Relaxed structures from a DFT study of gaseous Rh(EtCp)(cod); name: (1,5-cyclooctadiene)(ethylcyclopentadienyl)rhodium

They can include metastable forms and fragments. An ion may have rearranged or come apart. Learned potentials proposed many of the starting structures.

The neutral form of Rh(EtCp)(cod) (15 C, 21 H and 1 Rh atoms, singlet), relaxed in ωB97X-D3(BJ):
37
pbc="F F F"
Rh 0.659 0.178 -0.212
C 1.903 -1.496 0.693
C 1.195 -2.032 -0.405
C 0.197 -3.158 -0.394
C -0.586 -3.282 0.912
C 1.607 -1.29 -1.573
C 2.617 -0.352 -1.206
C 2.742 -0.427 0.211
H 1.813 -1.808 1.733
H 0.725 -4.106 -0.602
H -0.501 -3.013 -1.236
H 0.082 -3.503 1.76
H -1.327 -4.094 0.854
H -1.112 -2.341 1.137
H 1.244 -1.477 -2.585
H 3.156 0.318 -1.874
H 3.417 0.17 0.825
C -0.724 2.477 -1.58
C -0.335 3.075 -0.221
C 0.576 2.135 0.564
C 0.087 1.206 1.519
C -1.381 0.987 1.842
C -2.229 0.799 0.575
C -1.412 0.183 -0.558
C -0.75 0.959 -1.547
H -1.693 2.88 -1.935
H 0.026 2.774 -2.33
H 0.179 4.038 -0.372
H -1.229 3.307 0.379
H 1.6 2.496 0.715
H 0.77 0.94 2.335
H -1.447 0.074 2.455
H -1.774 1.81 2.471
H -2.66 1.757 0.243
H -3.091 0.15 0.799
H -1.722 -0.825 -0.861
H -0.622 0.491 -2.53

The cation of Rh(EtCp)(cod) (15 C, 21 H and 1 Rh atoms, charge +1, doublet), relaxed in ωB97X-D3(BJ):
37
pbc="F F F"
Rh 0.799 0.288 -0.358
C 1.825 -1.356 0.729
C 1.164 -1.929 -0.391
C 0.146 -3.032 -0.387
C -0.644 -3.173 0.911
C 1.699 -1.287 -1.569
C 2.75 -0.406 -1.176
C 2.771 -0.381 0.25
H 1.641 -1.604 1.773
H 0.693 -3.969 -0.593
H -0.529 -2.896 -1.248
H 0.014 -3.402 1.763
H -1.372 -3.993 0.831
H -1.198 -2.25 1.147
H 1.406 -1.517 -2.594
H 3.361 0.206 -1.84
H 3.449 0.207 0.87
C -0.81 2.465 -1.591
C -0.521 3.07 -0.204
C 0.481 2.267 0.609
C 0.157 1.283 1.529
C -1.232 0.778 1.845
C -2.143 0.623 0.615
C -1.417 0.139 -0.631
C -0.881 0.954 -1.617
H -1.75 2.879 -1.998
H -0.021 2.773 -2.295
H -0.118 4.084 -0.342
H -1.447 3.19 0.374
H 1.5 2.669 0.658
H 0.929 1.015 2.259
H -1.124 -0.196 2.344
H -1.7 1.448 2.588
H -2.66 1.565 0.387
H -2.936 -0.101 0.853
H -1.584 -0.907 -0.906
H -0.696 0.495 -2.596

The anion of Rh(EtCp)(cod) (15 C, 21 H and 1 Rh atoms, charge -1, doublet), relaxed in ωB97X-D3(BJ):
37
pbc="F F F"
Rh 0.617 0.241 -0.135
C 2.243 -1.724 0.704
C 1.379 -2.062 -0.388
C 0.357 -3.171 -0.424
C -0.652 -3.12 0.726
C 1.758 -1.243 -1.495
C 2.801 -0.364 -1.067
C 3.111 -0.692 0.289
H 2.195 -2.152 1.709
H 0.863 -4.157 -0.42
H -0.186 -3.111 -1.383
H -0.142 -3.177 1.702
H -1.377 -3.953 0.672
H -1.195 -2.164 0.699
H 1.341 -1.312 -2.502
H 3.321 0.367 -1.689
H 3.845 -0.18 0.917
C -1.891 0.66 1.492
C -2.4 0.761 0.035
C -1.339 0.392 -1
C -0.479 1.351 -1.594
C -0.468 2.828 -1.233
C -0.41 3.082 0.289
C 0.307 1.967 1.049
C -0.39 0.866 1.622
H -2.458 1.365 2.138
H -2.118 -0.349 1.879
H -3.278 0.101 -0.088
H -2.774 1.78 -0.165
H -1.551 -0.514 -1.585
H -0.099 1.129 -2.601
H 0.434 3.265 -1.696
H -1.333 3.367 -1.677
H -1.43 3.211 0.692
H 0.1 4.045 0.475
H 1.244 2.267 1.539
H 0.054 0.4 2.513
